Relaxed structures from a DFT study of Sn(NMe2)4 adsorbed on bare Cu(111)

They can include metastable forms and reference structures, such as a clean host or a free molecule. Learned potentials proposed many of the starting structures, and made any amorphous part.

The free adsorbate (C8H24N4Sn), relaxed in r2SCAN+rVV10:
37
C8H24N4Sn
Sn -0.001 0 -0.001
C 0.213 2.255 1.972
N 0.81 0.993 1.577
C 2.255 1.01 1.706
H 0.628 3.116 1.422
H 0.388 2.438 3.04
H -0.866 2.24 1.806
H 2.686 0.076 1.344
H 2.539 1.127 2.76
H 2.725 1.838 1.15
C 0.777 -2.668 -1.14
N 1.015 -1.76 -0.034
C 1.204 -2.466 1.219
H 0.575 -2.114 -2.058
H -0.072 -3.348 -0.961
H 1.662 -3.295 -1.312
H 2.111 -3.083 1.173
H 1.318 -1.762 2.045
H 0.366 -3.14 1.462
C -0.564 1.888 -2.267
N 0.173 0.692 -1.904
C 1.48 0.649 -2.53
H -0.779 1.887 -3.344
H -1.516 1.932 -1.736
H -0.011 2.816 -2.048
H 1.375 0.582 -3.621
H 2.041 -0.225 -2.194
H 2.088 1.544 -2.317
C -2.466 -0.23 1.699
N -2 0.075 0.36
C -2.898 -0.438 -0.658
H -1.744 0.107 2.445
H -2.639 -1.307 1.859
H -3.417 0.283 1.894
H -2.497 -0.253 -1.656
H -3.873 0.063 -0.588
H -3.082 -1.52 -0.562

A slab (C8Cu108H24N4Sn), relaxed in r2SCAN+rVV10 with the first 54 atoms held:
145
Lattice="13.0813 0 0 -6.5407 11.3288 0 0 0 30" pbc="T T F"
Cu 2.907 0 5
Cu 7.267 0 5
Cu 11.628 0 5
Cu 0.727 1.259 5
Cu 5.087 1.259 5
Cu 9.448 1.259 5
Cu -1.454 2.518 5
Cu 2.907 2.518 5
Cu 7.267 2.518 5
Cu 0.727 3.776 5
Cu 5.087 3.776 5
Cu 9.448 3.776 5
Cu -1.454 5.035 5
Cu 2.907 5.035 5
Cu 7.267 5.035 5
Cu -3.634 6.294 5
Cu 0.727 6.294 5
Cu 5.087 6.294 5
Cu -1.454 7.553 5
Cu 2.907 7.553 5
Cu 7.267 7.553 5
Cu -3.634 8.811 5
Cu 0.727 8.811 5
Cu 5.087 8.811 5
Cu -5.814 10.07 5
Cu -1.454 10.07 5
Cu 2.907 10.07 5
Cu 1.454 0 7.056
Cu 5.814 0 7.056
Cu 10.174 0 7.056
Cu -0.727 1.259 7.056
Cu 3.634 1.259 7.056
Cu 7.994 1.259 7.056
Cu 1.454 2.518 7.056
Cu 5.814 2.518 7.056
Cu 10.174 2.518 7.056
Cu -0.727 3.776 7.056
Cu 3.634 3.776 7.056
Cu 7.994 3.776 7.056
Cu -2.907 5.035 7.056
Cu 1.454 5.035 7.056
Cu 5.814 5.035 7.056
Cu -0.727 6.294 7.056
Cu 3.634 6.294 7.056
Cu 7.994 6.294 7.056
Cu -2.907 7.553 7.056
Cu 1.454 7.553 7.056
Cu 5.814 7.553 7.056
Cu -5.087 8.811 7.056
Cu -0.727 8.811 7.056
Cu 3.634 8.811 7.056
Cu -2.907 10.07 7.056
Cu 1.454 10.07 7.056
Cu 5.814 10.07 7.056
Cu -0.001 0.007 9.135
Cu 2.151 1.249 9.132
Cu 6.539 1.244 9.093
Cu 10.898 1.262 9.1
Cu 0.005 2.482 9.118
Cu 4.353 2.504 9.09
Cu 8.717 2.502 9.09
Cu -2.17 3.782 9.132
Cu 2.157 3.765 9.101
Cu 6.533 3.76 9.093
Cu -0.032 5.016 9.132
Cu 4.352 5.017 9.098
Cu 8.714 5.022 9.092
Cu -2.178 6.264 9.133
Cu 2.172 6.276 9.093
Cu 6.529 6.28 9.094
Cu -0.008 7.538 9.094
Cu 4.35 7.532 9.092
Cu 8.713 7.54 9.09
Cu -2.189 8.799 9.089
Cu 2.178 8.797 9.094
Cu 6.528 8.8 9.089
Cu -4.371 10.061 9.091
Cu -0.006 10.059 9.094
Cu 4.354 10.059 9.091
Cu -2.189 11.32 9.091
Cu 2.176 11.314 9.098
Cu 5.089 1.242 11.126
Cu 9.433 1.243 11.136
Cu 2.928 2.515 11.109
Cu 7.249 2.496 11.135
Cu 11.62 2.499 11.141
Cu 9.404 3.748 11.107
Cu 0.715 3.755 11.142
Cu 5.084 3.76 11.137
Cu 2.897 5.018 11.136
Cu 7.24 5.014 11.128
Cu 0.745 6.293 11.111
Cu 5.07 6.271 11.139
Cu 9.398 6.294 11.116
Cu 2.902 7.537 11.138
Cu 7.243 7.525 11.134
Cu -1.464 7.579 11.111
Cu -3.645 8.792 11.128
Cu 0.727 8.807 11.123
Cu 5.066 8.781 11.121
Cu 2.89 10.048 11.14
Cu 7.26 10.008 11.111
Cu -1.452 10.062 11.134
Cu -3.611 11.287 11.116
Cu 0.722 11.315 11.139
Cu 5.043 11.298 11.111
Cu 0.754 1.192 11.324
Cu -1.504 5.069 11.328
N 0.784 1.048 13.333
N -1.534 5.226 13.332
H 12.017 0.038 13.545
Sn -0.372 3.135 13.539
H 0.314 6.238 13.544
H -1.105 7.307 13.478
H 6.895 10.297 13.486
H 2.767 1.753 13.575
H 9.697 2.415 13.55
H 2.644 3.854 13.55
H 9.568 4.516 13.579
H 2.586 0.002 13.744
H -3.338 6.268 13.741
C -0.736 6.331 13.848
C 6.526 11.274 13.852
C 2.104 0.972 13.955
C -2.853 5.3 13.955
H 9.904 0.908 14.444
H 2.438 5.364 14.438
C 9.993 2.008 14.522
C 2.347 4.265 14.52
N 11.318 2.434 14.892
N 1.02 3.844 14.888
H -0.774 6.373 14.944
H 6.562 11.237 14.948
H 2.032 1.086 15.045
H -2.78 5.191 15.046
H 9.249 2.341 15.262
H 3.089 3.934 15.263
C 11.743 1.823 16.133
C 0.595 4.461 16.125
H 0.813 5.539 16.146
H 11.524 0.745 16.159
H -0.267 1.956 16.291
H -0.476 4.328 16.285
H 11.218 2.276 16.988
H 1.12 4.013 16.984

A slab (C8Cu108H24N4Sn), relaxed in r2SCAN+rVV10 with the first 54 atoms held:
145
Lattice="13.0813 0 0 -6.5407 11.3288 0 0 0 30" pbc="T T F"
Cu 2.907 0 5
Cu 7.267 0 5
Cu 11.628 0 5
Cu 0.727 1.259 5
Cu 5.087 1.259 5
Cu 9.448 1.259 5
Cu -1.454 2.518 5
Cu 2.907 2.518 5
Cu 7.267 2.518 5
Cu 0.727 3.776 5
Cu 5.087 3.776 5
Cu 9.448 3.776 5
Cu -1.454 5.035 5
Cu 2.907 5.035 5
Cu 7.267 5.035 5
Cu -3.634 6.294 5
Cu 0.727 6.294 5
Cu 5.087 6.294 5
Cu -1.454 7.553 5
Cu 2.907 7.553 5
Cu 7.267 7.553 5
Cu -3.634 8.811 5
Cu 0.727 8.811 5
Cu 5.087 8.811 5
Cu -5.814 10.07 5
Cu -1.454 10.07 5
Cu 2.907 10.07 5
Cu 1.454 0 7.056
Cu 5.814 0 7.056
Cu 10.174 0 7.056
Cu -0.727 1.259 7.056
Cu 3.634 1.259 7.056
Cu 7.994 1.259 7.056
Cu 1.454 2.518 7.056
Cu 5.814 2.518 7.056
Cu 10.174 2.518 7.056
Cu -0.727 3.776 7.056
Cu 3.634 3.776 7.056
Cu 7.994 3.776 7.056
Cu -2.907 5.035 7.056
Cu 1.454 5.035 7.056
Cu 5.814 5.035 7.056
Cu -0.727 6.294 7.056
Cu 3.634 6.294 7.056
Cu 7.994 6.294 7.056
Cu -2.907 7.553 7.056
Cu 1.454 7.553 7.056
Cu 5.814 7.553 7.056
Cu -5.087 8.811 7.056
Cu -0.727 8.811 7.056
Cu 3.634 8.811 7.056
Cu -2.907 10.07 7.056
Cu 1.454 10.07 7.056
Cu 5.814 10.07 7.056
Cu 2.171 1.247 9.093
Cu 6.536 1.247 9.092
Cu 10.893 1.242 9.101
Cu -0.008 2.504 9.095
Cu 4.351 2.502 9.096
Cu 8.71 2.501 9.093
Cu 2.172 3.762 9.096
Cu 6.529 3.769 9.092
Cu 10.892 3.763 9.095
Cu -0.011 5.017 9.094
Cu 4.355 5.025 9.095
Cu 8.711 5.022 9.094
Cu -2.19 6.282 9.091
Cu 2.174 6.282 9.093
Cu 6.543 6.308 9.143
Cu 0 7.538 9.091
Cu 4.356 7.544 9.079
Cu 8.688 7.54 9.139
Cu -2.187 8.794 9.091
Cu 2.189 8.818 9.138
Cu 6.542 8.785 9.116
Cu -4.368 10.055 9.099
Cu -0.004 10.057 9.093
Cu 4.335 10.057 9.118
Cu -2.185 11.317 9.094
Cu 2.188 11.293 9.141
Cu 6.53 11.312 9.087
Cu 5.072 1.247 11.139
Cu 0.726 1.255 11.133
Cu 9.441 1.266 11.125
Cu 2.897 2.5 11.139
Cu 7.253 2.498 11.134
Cu 11.621 2.505 11.132
Cu 0.715 3.756 11.139
Cu 5.075 3.754 11.13
Cu 9.44 3.756 11.136
Cu -1.459 5.011 11.139
Cu 2.885 5 11.135
Cu 7.258 4.992 11.122
Cu 0.713 6.265 11.126
Cu 5.053 6.266 11.124
Cu 9.46 6.253 11.122
Cu -1.464 7.524 11.131
Cu 2.899 7.502 11.113
Cu -3.611 8.806 11.118
Cu 0.685 8.784 11.114
Cu 5.074 8.787 11.093
Cu -1.464 10.059 11.132
Cu 7.258 10.082 11.113
Cu -3.638 11.323 11.127
Cu 0.69 11.326 11.121
Cu 5.097 11.322 11.124
Cu 7.285 7.526 11.347
Cu 2.873 10.064 11.348
N 7.244 7.698 13.346
N 2.915 9.9 13.35
H 4.58 5.783 13.54
H 2.068 7.966 13.546
H -3.814 8.343 13.531
H 0.881 9.29 13.537
H -5.023 9.647 13.53
H 12.15 0.465 13.569
H 10 0.597 13.636
H 6.733 5.664 13.642
Sn 5.071 8.79 13.608
H 8.289 0.253 13.918
H 8.438 6.039 13.924
C -4.83 8.62 13.866
C 1.891 8.997 13.876
C 7.413 6.42 14.043
C 2.767 11.184 14.04
H 3.054 5.823 14.425
H 0.575 0.401 14.484
C 4.14 6.008 14.519
C 12.567 0.227 14.555
N 4.443 7.351 14.935
H -4.816 8.616 14.963
H 1.877 9.01 14.972
N 5.701 10.212 14.954
H 7.21 6.529 15.117
H 2.968 11.077 15.115
H 4.537 5.268 15.232
H 12.165 0.965 15.266
H 2.732 7.406 16.187
C 3.796 7.686 16.183
C 6.325 9.857 16.209
H -5.691 10.132 16.233
H 3.866 8.755 16.389
H 6.246 8.786 16.399
H 4.269 7.152 17.023
H 5.842 10.384 17.046

A slab (C8Cu108H24N4Sn), relaxed in r2SCAN+rVV10 with the first 54 atoms held:
145
Lattice="13.0813 0 0 -6.5407 11.3288 0 0 0 30" pbc="T T F"
Cu 2.907 0 5
Cu 7.267 0 5
Cu 11.628 0 5
Cu 0.727 1.259 5
Cu 5.087 1.259 5
Cu 9.448 1.259 5
Cu -1.454 2.518 5
Cu 2.907 2.518 5
Cu 7.267 2.518 5
Cu 0.727 3.776 5
Cu 5.087 3.776 5
Cu 9.448 3.776 5
Cu -1.454 5.035 5
Cu 2.907 5.035 5
Cu 7.267 5.035 5
Cu -3.634 6.294 5
Cu 0.727 6.294 5
Cu 5.087 6.294 5
Cu -1.454 7.553 5
Cu 2.907 7.553 5
Cu 7.267 7.553 5
Cu -3.634 8.811 5
Cu 0.727 8.811 5
Cu 5.087 8.811 5
Cu -5.814 10.07 5
Cu -1.454 10.07 5
Cu 2.907 10.07 5
Cu 1.454 0 7.056
Cu 5.814 0 7.056
Cu 10.174 0 7.056
Cu -0.727 1.259 7.056
Cu 3.634 1.259 7.056
Cu 7.994 1.259 7.056
Cu 1.454 2.518 7.056
Cu 5.814 2.518 7.056
Cu 10.174 2.518 7.056
Cu -0.727 3.776 7.056
Cu 3.634 3.776 7.056
Cu 7.994 3.776 7.056
Cu -2.907 5.035 7.056
Cu 1.454 5.035 7.056
Cu 5.814 5.035 7.056
Cu -0.727 6.294 7.056
Cu 3.634 6.294 7.056
Cu 7.994 6.294 7.056
Cu -2.907 7.553 7.056
Cu 1.454 7.553 7.056
Cu 5.814 7.553 7.056
Cu -5.087 8.811 7.056
Cu -0.727 8.811 7.056
Cu 3.634 8.811 7.056
Cu -2.907 10.07 7.056
Cu 1.454 10.07 7.056
Cu 5.814 10.07 7.056
Cu 2.171 1.249 9.093
Cu 6.53 1.242 9.092
Cu 10.885 1.242 9.082
Cu -0.008 2.504 9.084
Cu 4.352 2.503 9.092
Cu 8.711 2.504 9.081
Cu -2.179 3.787 9.121
Cu 2.178 3.767 9.085
Cu 6.533 3.755 9.084
Cu -0.038 5.022 9.122
Cu 4.355 5.021 9.093
Cu 8.728 5.047 9.123
Cu 2.172 6.28 9.084
Cu 6.532 6.279 9.084
Cu -0.032 7.537 9.122
Cu 4.356 7.54 9.092
Cu 8.726 7.518 9.122
Cu -2.173 8.773 9.123
Cu 2.179 8.794 9.083
Cu 6.533 8.806 9.083
Cu -4.367 10.057 9.083
Cu -0.007 10.058 9.082
Cu 4.351 10.056 9.092
Cu -2.195 11.319 9.084
Cu 2.17 11.311 9.091
Cu 6.53 11.319 9.091
Cu -2.19 6.283 9.335
Cu 0.72 1.23 11.134
Cu 9.43 1.232 11.124
Cu 5.076 1.25 11.135
Cu 2.903 2.492 11.136
Cu 7.25 2.491 11.129
Cu 11.623 2.453 11.082
Cu 0.746 3.73 11.091
Cu 9.417 3.736 11.086
Cu 5.066 3.751 11.135
Cu 2.903 5.013 11.129
Cu 7.213 5 11.09
Cu 0.741 6.266 11.091
Cu 5.063 6.274 11.134
Cu 2.903 7.532 11.126
Cu 7.209 7.551 11.084
Cu -3.652 8.818 11.088
Cu 0.754 8.823 11.085
Cu 5.064 8.797 11.136
Cu -1.456 10.096 11.086
Cu 2.904 10.057 11.137
Cu 7.251 10.059 11.124
Cu -3.649 11.318 11.129
Cu 0.722 11.32 11.135
Cu 5.075 11.299 11.133
Cu -1.443 4.956 11.381
Cu 9.364 6.283 11.389
Cu -1.416 7.587 11.389
N 8.875 6.343 13.544
H 11.597 2.387 13.624
H 10.074 3.259 13.607
H 0.532 3.394 13.643
N -1.262 4.471 13.62
H 0.798 7.045 13.623
H 7.18 7.582 13.598
N -1.108 7.984 13.552
H -1.064 10.079 13.586
H 8.451 4.262 13.656
H 0.756 5.132 13.71
H -4.38 8.462 13.672
H -2.683 9.409 13.716
H 7.058 5.32 13.764
H 0.821 8.795 13.752
C 11.078 3.266 14.029
C 8.195 7.562 14.019
C -1.652 9.266 14.034
C 0.13 4.32 14.075
C 8.103 5.204 14.075
Sn -2.192 6.272 14.129
C 0.275 7.895 14.059
H 11.016 3.15 15.119
H 8.105 7.575 15.113
H -1.578 9.36 15.123
H 0.218 4.25 15.165
H 8.142 5.165 15.172
H 0.306 7.83 15.157
N -2.338 6.296 16.178
H -3.212 8.216 16.243
H -1.407 4.445 16.543
C -2.643 7.532 16.873
C -1.575 5.404 17.026
H -1.741 8.064 17.217
H -0.595 5.816 17.319
H -3.252 7.322 17.763
H -2.132 5.208 17.953

A slab (C8Cu108H24N4Sn), relaxed in r2SCAN+rVV10 with the first 54 atoms held:
145
Lattice="13.0813 0 0 -6.5407 11.3288 0 0 0 30" pbc="T T F"
Cu 2.907 0 5
Cu 7.267 0 5
Cu 11.628 0 5
Cu 0.727 1.259 5
Cu 5.087 1.259 5
Cu 9.448 1.259 5
Cu -1.454 2.518 5
Cu 2.907 2.518 5
Cu 7.267 2.518 5
Cu 0.727 3.776 5
Cu 5.087 3.776 5
Cu 9.448 3.776 5
Cu -1.454 5.035 5
Cu 2.907 5.035 5
Cu 7.267 5.035 5
Cu -3.634 6.294 5
Cu 0.727 6.294 5
Cu 5.087 6.294 5
Cu -1.454 7.553 5
Cu 2.907 7.553 5
Cu 7.267 7.553 5
Cu -3.634 8.811 5
Cu 0.727 8.811 5
Cu 5.087 8.811 5
Cu -5.814 10.07 5
Cu -1.454 10.07 5
Cu 2.907 10.07 5
Cu 1.454 0 7.056
Cu 5.814 0 7.056
Cu 10.174 0 7.056
Cu -0.727 1.259 7.056
Cu 3.634 1.259 7.056
Cu 7.994 1.259 7.056
Cu 1.454 2.518 7.056
Cu 5.814 2.518 7.056
Cu 10.174 2.518 7.056
Cu -0.727 3.776 7.056
Cu 3.634 3.776 7.056
Cu 7.994 3.776 7.056
Cu -2.907 5.035 7.056
Cu 1.454 5.035 7.056
Cu 5.814 5.035 7.056
Cu -0.727 6.294 7.056
Cu 3.634 6.294 7.056
Cu 7.994 6.294 7.056
Cu -2.907 7.553 7.056
Cu 1.454 7.553 7.056
Cu 5.814 7.553 7.056
Cu -5.087 8.811 7.056
Cu -0.727 8.811 7.056
Cu 3.634 8.811 7.056
Cu -2.907 10.07 7.056
Cu 1.454 10.07 7.056
Cu 5.814 10.07 7.056
Cu -0.001 0.005 9.101
Cu 2.186 1.226 9.124
Cu 6.532 1.25 9.089
Cu 10.893 1.243 9.083
Cu 0.006 2.521 9.127
Cu 4.33 2.512 9.107
Cu 8.715 2.503 9.092
Cu -2.181 3.78 9.111
Cu 6.532 3.761 9.097
Cu -0.007 5.007 9.144
Cu 4.353 5.018 9.092
Cu 8.71 5.024 9.092
Cu -2.176 6.26 9.126
Cu 2.181 6.278 9.084
Cu 6.534 6.277 9.094
Cu -0.009 7.541 9.082
Cu 4.361 7.536 9.09
Cu 8.713 7.539 9.086
Cu -2.192 8.802 9.082
Cu 2.178 8.799 9.092
Cu 6.538 8.8 9.088
Cu -4.356 10.082 9.134
Cu -0.007 10.066 9.082
Cu 4.357 10.053 9.094
Cu -2.207 11.323 9.13
Cu 2.177 11.311 9.089
Cu 2.134 3.759 9.15
Cu 0.713 1.244 11.145
Cu 9.418 1.232 11.131
Cu 5.097 1.274 11.107
Cu 7.259 2.506 11.139
Cu 11.568 2.451 11.079
Cu 5.079 3.765 11.138
Cu 9.408 3.76 11.115
Cu 2.918 5.037 11.121
Cu 7.248 5.018 11.141
Cu 5.087 6.28 11.136
Cu 9.424 6.268 11.134
Cu 0.767 6.35 11.073
Cu 7.256 7.529 11.127
Cu -1.461 7.563 11.109
Cu 2.927 7.553 11.128
Cu -3.64 8.752 11.109
Cu 0.737 8.821 11.125
Cu 5.081 8.788 11.13
Cu -1.421 10.034 11.102
Cu 7.242 10.041 11.107
Cu 2.905 10.057 11.138
Cu 0.725 11.319 11.121
Cu 5.07 11.3 11.13
Cu 2.877 2.514 11.163
Cu -1.478 5.056 11.243
Cu -3.581 11.247 11.334
Cu 0.702 3.783 11.393
N -0.478 4.543 12.871
H -1.538 2.722 13.232
H 0.675 6.32 13.171
N -3.404 11.167 13.4
Sn 1.716 1.529 13.516
H 2.778 4.463 13.505
H 6.328 10.487 13.535
H 4.776 1.169 13.597
H -4.812 9.601 13.638
H -1.328 10.778 13.607
C 0.05 5.606 13.73
C -1.201 3.629 13.758
H -3.122 9.116 13.819
C 4.457 0.177 13.938
C -3.844 9.918 14.029
H 11.555 0.153 14.167
H 4.321 3.905 14.169
H -2.092 4.108 14.187
H -0.76 6.18 14.2
C 3.252 4.052 14.405
C 5.987 11.022 14.427
H 0.679 5.18 14.524
H -0.552 3.313 14.582
N 2.584 2.848 14.835
N 0.423 0.652 14.881
H 4.451 0.173 15.035
H -3.932 10.029 15.118
H 3.193 4.822 15.188
H 5.793 10.269 15.205
H 11.985 1.688 15.947
H 4.245 2.239 16.02
C -0.053 1.353 16.055
C 3.151 2.343 16.071
H 2.729 1.368 16.327
H 0.562 2.226 16.271
H -0.02 0.687 16.93
H 2.931 3.03 16.901

A slab (C8Cu108H24N4Sn), relaxed in r2SCAN+rVV10 with the first 54 atoms held:
145
Lattice="13.0813 0 0 -6.5407 11.3288 0 0 0 30" pbc="T T F"
Cu 2.907 0 5
Cu 7.267 0 5
Cu 11.628 0 5
Cu 0.727 1.259 5
Cu 5.087 1.259 5
Cu 9.448 1.259 5
Cu -1.454 2.518 5
Cu 2.907 2.518 5
Cu 7.267 2.518 5
Cu 0.727 3.776 5
Cu 5.087 3.776 5
Cu 9.448 3.776 5
Cu -1.454 5.035 5
Cu 2.907 5.035 5
Cu 7.267 5.035 5
Cu -3.634 6.294 5
Cu 0.727 6.294 5
Cu 5.087 6.294 5
Cu -1.454 7.553 5
Cu 2.907 7.553 5
Cu 7.267 7.553 5
Cu -3.634 8.811 5
Cu 0.727 8.811 5
Cu 5.087 8.811 5
Cu -5.814 10.07 5
Cu -1.454 10.07 5
Cu 2.907 10.07 5
Cu 1.454 0 7.056
Cu 5.814 0 7.056
Cu 10.174 0 7.056
Cu -0.727 1.259 7.056
Cu 3.634 1.259 7.056
Cu 7.994 1.259 7.056
Cu 1.454 2.518 7.056
Cu 5.814 2.518 7.056
Cu 10.174 2.518 7.056
Cu -0.727 3.776 7.056
Cu 3.634 3.776 7.056
Cu 7.994 3.776 7.056
Cu -2.907 5.035 7.056
Cu 1.454 5.035 7.056
Cu 5.814 5.035 7.056
Cu -0.727 6.294 7.056
Cu 3.634 6.294 7.056
Cu 7.994 6.294 7.056
Cu -2.907 7.553 7.056
Cu 1.454 7.553 7.056
Cu 5.814 7.553 7.056
Cu -5.087 8.811 7.056
Cu -0.727 8.811 7.056
Cu 3.634 8.811 7.056
Cu -2.907 10.07 7.056
Cu 1.454 10.07 7.056
Cu 5.814 10.07 7.056
Cu 6.536 1.244 9.09
Cu 2.169 1.253 9.088
Cu 10.904 1.257 9.115
Cu -0.037 2.51 9.138
Cu 4.353 2.505 9.092
Cu 8.724 2.517 9.12
Cu 2.175 3.766 9.087
Cu 6.533 3.765 9.094
Cu 10.887 3.757 9.136
Cu -0.003 5.023 9.082
Cu 4.356 5.022 9.097
Cu -2.201 6.287 9.086
Cu 2.182 6.281 9.092
Cu 6.538 6.274 9.097
Cu -0.005 7.542 9.089
Cu 4.36 7.541 9.099
Cu 8.706 7.535 9.083
Cu -2.184 8.827 9.123
Cu 2.171 8.794 9.088
Cu 6.544 8.807 9.114
Cu -4.375 10.066 9.053
Cu -0.039 10.052 9.138
Cu 4.354 10.057 9.091
Cu -2.184 11.299 9.139
Cu 2.169 11.306 9.076
Cu 6.546 11.313 9.111
Cu 8.729 4.992 9.151
Cu 2.856 0.009 11.103
Cu 9.41 1.173 11.071
Cu 0.705 1.257 11.139
Cu 5.074 1.274 11.114
Cu 2.9 2.514 11.126
Cu 7.242 2.505 11.12
Cu 0.743 3.781 11.117
Cu 5.075 3.769 11.142
Cu 2.906 5.022 11.138
Cu 7.255 5.01 11.148
Cu -1.421 5.087 11.074
Cu 0.744 6.292 11.125
Cu 5.079 6.271 11.138
Cu 9.431 6.298 11.139
Cu -1.457 7.55 11.103
Cu 2.911 7.531 11.139
Cu 7.234 7.519 11.136
Cu -3.678 8.791 11.062
Cu 0.74 8.786 11.127
Cu 5.081 8.79 11.143
Cu 2.902 10.027 11.126
Cu 0.72 11.314 11.115
Cu 5.093 11.282 11.121
Cu 7.269 10.049 11.196
Cu 11.629 2.501 11.276
Cu 9.442 3.764 11.315
Cu -1.447 10.074 11.377
N 10.55 3.09 12.858
H 9.488 1.257 13.151
H -1.495 4.925 13.192
H 1.151 1.365 13.432
H 8.949 6.548 13.374
Sn -3.887 9.947 13.39
N -1.677 10.127 13.449
H 4.635 0.898 13.646
H -1.097 8.104 13.634
C 9.985 2.053 13.726
C -1.902 4.067 13.748
H 6.287 0.304 13.886
H 6.798 7.753 13.891
C 5.229 0.081 14.069
C -0.928 9.064 14.127
H 0.149 9.268 14.068
H 10.768 1.573 14.329
H -1.07 3.617 14.307
C -3.771 7.008 14.334
H -2.685 7.04 14.288
H 9.233 2.478 14.405
C 1.549 1.306 14.454
H 2.36 2.051 14.53
H 10.453 4.461 14.471
N -4.338 8.299 14.602
C 7.304 8.184 14.779
N -4.581 11.292 14.769
H 6.863 9.162 14.98
H 0.745 1.625 15.134
H 9.017 6.304 15.125
H 5.064 0.06 15.154
H -1.208 8.981 15.186
H 7.088 7.519 15.624
C -4.172 11.153 16.151
H 3.179 0.52 16.426
H -3.842 10.132 16.351
H 1.523 0.04 16.82

A slab (C8Cu108H24N4Sn), relaxed in r2SCAN+rVV10 with the first 54 atoms held:
145
Lattice="13.0813 0 0 -6.5407 11.3288 0 0 0 30" pbc="T T F"
Cu 2.907 0 5
Cu 7.267 0 5
Cu 11.628 0 5
Cu 0.727 1.259 5
Cu 5.087 1.259 5
Cu 9.448 1.259 5
Cu -1.454 2.518 5
Cu 2.907 2.518 5
Cu 7.267 2.518 5
Cu 0.727 3.776 5
Cu 5.087 3.776 5
Cu 9.448 3.776 5
Cu -1.454 5.035 5
Cu 2.907 5.035 5
Cu 7.267 5.035 5
Cu -3.634 6.294 5
Cu 0.727 6.294 5
Cu 5.087 6.294 5
Cu -1.454 7.553 5
Cu 2.907 7.553 5
Cu 7.267 7.553 5
Cu -3.634 8.811 5
Cu 0.727 8.811 5
Cu 5.087 8.811 5
Cu -5.814 10.07 5
Cu -1.454 10.07 5
Cu 2.907 10.07 5
Cu 1.454 0 7.056
Cu 5.814 0 7.056
Cu 10.174 0 7.056
Cu -0.727 1.259 7.056
Cu 3.634 1.259 7.056
Cu 7.994 1.259 7.056
Cu 1.454 2.518 7.056
Cu 5.814 2.518 7.056
Cu 10.174 2.518 7.056
Cu -0.727 3.776 7.056
Cu 3.634 3.776 7.056
Cu 7.994 3.776 7.056
Cu -2.907 5.035 7.056
Cu 1.454 5.035 7.056
Cu 5.814 5.035 7.056
Cu -0.727 6.294 7.056
Cu 3.634 6.294 7.056
Cu 7.994 6.294 7.056
Cu -2.907 7.553 7.056
Cu 1.454 7.553 7.056
Cu 5.814 7.553 7.056
Cu -5.087 8.811 7.056
Cu -0.727 8.811 7.056
Cu 3.634 8.811 7.056
Cu -2.907 10.07 7.056
Cu 1.454 10.07 7.056
Cu 5.814 10.07 7.056
Cu 10.899 1.242 9.098
Cu 2.17 1.251 9.093
Cu 6.53 1.252 9.085
Cu 0.001 2.512 9.106
Cu 4.359 2.535 9.127
Cu 8.716 2.504 9.089
Cu 2.165 3.774 9.06
Cu 6.511 3.766 9.136
Cu 10.895 3.757 9.091
Cu 0.004 5.033 9.124
Cu 4.354 5.002 9.146
Cu 8.714 5.015 9.086
Cu -2.181 6.28 9.1
Cu 2.149 6.278 9.13
Cu 6.535 6.278 9.097
Cu 4.354 7.535 9.081
Cu 8.715 7.535 9.093
Cu 0.003 7.556 9.127
Cu -2.179 8.776 9.118
Cu 2.156 8.802 9.118
Cu 6.537 8.795 9.096
Cu -0.004 10.049 9.111
Cu 4.356 10.05 9.091
Cu -4.368 10.055 9.097
Cu -2.199 11.321 9.077
Cu 2.179 11.318 9.09
Cu 6.534 11.31 9.096
Cu 7.269 0.02 11.108
Cu 0.696 1.226 11.128
Cu 5.074 1.223 11.094
Cu 9.454 1.244 11.142
Cu 2.867 2.501 11.084
Cu 7.293 2.491 11.117
Cu 11.619 2.49 11.143
Cu 9.438 3.752 11.137
Cu -1.491 4.968 11.118
Cu 2.859 5.034 11.136
Cu 7.285 5.032 11.122
Cu 5.087 6.293 11.122
Cu 9.426 6.27 11.125
Cu 2.936 7.535 11.103
Cu 7.26 7.539 11.137
Cu -3.647 8.785 11.132
Cu 5.087 8.799 11.137
Cu 7.259 10.043 11.137
Cu -1.504 10.078 11.092
Cu 2.928 10.073 11.125
Cu -3.661 11.314 11.142
Cu 5.082 11.305 11.139
Cu 0.718 3.75 11.166
Cu 0.652 6.295 11.248
Cu -1.47 7.495 11.191
Cu 0.739 8.877 11.219
Cu 5.133 3.744 11.352
C -0.177 7.252 12.971
N 0.509 8.538 13.21
H -1.207 7.32 13.346
H 2.167 0.394 13.381
N 5.085 3.631 13.435
Sn 2.881 3.743 13.426
H 5.326 1.535 13.53
H 0.292 6.431 13.53
H 2.814 6.807 13.615
H 1.44 8.359 13.57
H 5.231 5.728 13.672
H -1.173 9.689 13.688
H 0.192 1.887 13.79
H 6.772 2.461 13.934
H 6.737 4.845 13.944
C 5.679 2.437 14.039
C 5.651 4.812 14.097
C -0.191 9.459 14.111
H 0.377 10.389 14.183
H 3.635 0.685 14.343
C 2.553 0.799 14.349
N 2.158 2.161 14.598
C 0.711 2.245 14.703
C 2.792 6.555 14.685
H 0.392 3.274 14.888
N 2.492 5.162 14.874
H 2.14 0.148 15.131
H 5.437 2.361 15.11
H 3.77 6.851 15.102
H -0.323 9.02 15.107
H 5.451 4.804 15.178
H 2.037 7.184 15.188
H 0.362 1.618 15.534
C 2.547 4.801 16.277
H 2.388 3.731 16.405
H 3.514 5.065 16.737
H 1.769 5.339 16.839
